Relaxed surfaces of LiZn2GaS4 (I-42m)

Miller indices refer to the conventional cell with roughly a = 5.5 Å, c = 10.7 Å. A slab's termination, or an adsorbate's site, needn't be the most stable one. Unless it was free, the lattice is the bulk crystal's, which may come from another functional.

A (110) slab (3 Ga, 3 Li, 12 S and 6 Zn atoms), relaxed in r2SCAN with the first 8 atoms held:
24
Lattice="6.5446 0 0 -1.9956 6.2329 0 0 0 23.7737" pbc="T T F"
S 5.477 0.779 10.888
Zn 3.272 0 10.956
Zn -0.998 3.116 10.956
S 1.207 3.895 11.025
Li 0 0 12.886
S 2.245 0.834 12.886
Ga 2.275 3.116 12.886
S 4.439 3.841 12.886
S 1.227 3.881 6.77
S 5.508 0.757 7.127
Zn -0.659 3.013 7.507
Zn 1.478 5.941 7.507
Li 2.216 3.159 8.852
Ga -0.001 0 9.004
S 2.153 0.766 9.048
S 4.476 3.949 9.048
S 1.192 3.907 14.731
Zn 3.253 0.016 14.857
S 5.468 0.786 14.906
Zn 5.526 3.13 14.857
Ga -1.662 5.989 16.305
Li 2.364 3.051 16.602
S 2.234 0.683 16.829
S 4.58 3.898 16.829

A (102) slab (6 Ga, 6 Li, 24 S and 12 Zn atoms), relaxed in r2SCAN:
48
Lattice="5.4563 0 0 0 15.1944 0 0 0 23.6195" pbc="T T F"
S 4.215 7.598 6.826
S 3.918 11.366 6.783
S 4.18 3.614 7.021
Li 2.917 5.661 7.141
S 4.051 15.043 7.055
Zn 3.04 9.351 7.45
Zn 3.005 1.822 7.611
Ga 2.991 13.156 7.562
Zn 5.326 7.427 8.784
Li 5.375 11.218 8.758
Ga 5.384 3.728 8.908
S 1.283 5.548 8.944
S 1.249 1.808 9.023
S 1.334 9.327 8.986
S 1.318 13.178 9.021
Zn 5.426 15.091 8.976
S 4.109 3.666 10.824
Zn 2.663 5.515 10.84
S 3.99 7.45 10.77
Ga 2.655 9.284 10.84
S 3.98 11.176 10.803
S 4.08 14.965 10.899
Li 2.682 1.747 10.967
Zn 2.667 13.102 10.986
Zn 5.395 11.169 12.633
Li 5.411 7.329 12.653
S 1.351 9.305 12.72
S 1.262 1.626 12.85
Zn 5.391 3.561 12.779
S 1.381 5.41 12.796
S 1.252 13.095 12.817
Ga 5.383 14.986 12.78
S 3.977 7.268 14.596
Zn 2.698 9.179 14.644
S 4.046 11.092 14.598
S 4.062 14.943 14.634
S 4.012 3.528 14.676
Ga 2.656 5.348 14.712
Zn 2.598 1.649 14.836
Li 2.647 13.052 14.862
Zn 0.277 7.254 16.009
Ga 0.263 11.115 16.058
Zn 0.312 14.919 16.17
Li 0.189 3.415 16.478
S 1.452 5.462 16.599
S 1.323 9.227 16.564
S 1.487 1.478 16.794
S 1.19 12.904 16.837

A (101) slab (6 Ga, 6 Li, 24 S and 12 Zn atoms), relaxed in r2SCAN with the first 18 atoms held:
48
Lattice="6.5446 0 0 -1.9956 9.9193 0 0 0 28.6062" pbc="T T F"
Li 4.27 1.043 11.879
Li 0 6.003 11.879
S 2.025 0.519 12.528
S 4.3 5.478 12.528
Zn 0.998 2.544 13.091
Zn 3.272 7.503 13.091
S 5.337 2.107 13.74
S 1.067 7.067 13.74
Ga 4.27 4.044 14.303
Ga 0 9.004 14.303
S 2.106 3.589 14.866
S 4.38 8.549 14.866
Zn 5.268 0.585 15.515
Zn 0.998 5.545 15.515
S 3.063 0.043 16.078
S 5.337 5.003 16.078
Li 1.996 2.086 16.727
Li 4.27 7.046 16.727
Li 6.35 0.138 7.236
S 0.048 4.366 7.592
S 2.205 9.331 7.587
Zn 3.369 1.153 8.722
Zn -0.977 6.014 8.661
S 3.294 5.961 8.775
S 1.087 1.063 8.918
Ga 0.057 3.091 9.376
Ga 2.315 7.909 9.369
S 0.116 7.523 9.995
S 4.426 2.595 10.07
Zn 3.223 4.555 10.633
Zn -1.044 9.429 10.705
S 1.064 3.957 11.243
S 3.305 8.896 11.205
S -0.243 1.544 17.378
S 2.026 6.493 17.39
Zn 1.019 8.507 17.911
Zn 5.327 3.57 17.964
S 3.069 3.203 18.57
S -1.202 8.141 18.571
Ga 6.295 0.205 19.245
Ga 1.927 5.108 19.227
S 2.089 9.629 19.697
S -0.187 4.545 19.82
Zn 4.966 6.327 19.873
Zn 2.606 1.479 19.951
S 0.751 1 21.045
S 3.056 5.949 20.999
Li 2.188 8.037 21.355

A (001) slab (3 Ga, 3 Li, 12 S and 6 Zn atoms), relaxed in r2SCAN:
24
Lattice="5.4563 0 0 0 5.4563 0 0 0 29.9192" pbc="T T F"
Zn 0 2.728 8.107
S 1.413 1.154 8.284
S 4.044 4.302 8.284
Li 2.728 2.728 9.634
Ga 0 0 9.67
S 4.147 1.332 10.995
S 1.31 4.124 10.995
Zn 2.728 0 12.303
Zn 0 2.728 12.333
S 1.416 1.407 13.64
S 4.04 4.049 13.64
Li 0 0 14.96
Ga 2.728 2.728 14.96
S 4.04 1.407 16.279
S 1.416 4.049 16.279
Zn 2.728 0 17.617
Zn 0 2.728 17.587
S 1.31 1.332 18.924
S 4.147 4.124 18.924
Ga 0 0 20.249
Li 2.728 2.728 20.285
S 4.044 1.154 21.636
S 1.413 4.302 21.636
Zn 0 2.728 21.812
